Relaxed crystal structures

Ni2SbTe (P-6m2), relaxed in PBEsol:
{"group": "P-6m2", "cell": {"a": 3.947, "c": 5.124}, "sites": [["Ni", "2g", 0, 0, 0.2481], ["Sb", "1c", "1/3", "2/3", 0], ["Te", "1f", "2/3", "1/3", 0.5]]}

Sc3SbTe2 (R-3m), relaxed in r2SCAN+rVV10:
{"group": "R-3m", "cell": {"a": 4.146, "c": 30.595}, "sites": [["Sc", "3a", 0, 0, 0], ["Sc", "6c", 0, 0, 0.1144], ["Sb", "3b", 0, 0, 0.5], ["Te", "6c", 0, 0, 0.2773]]}
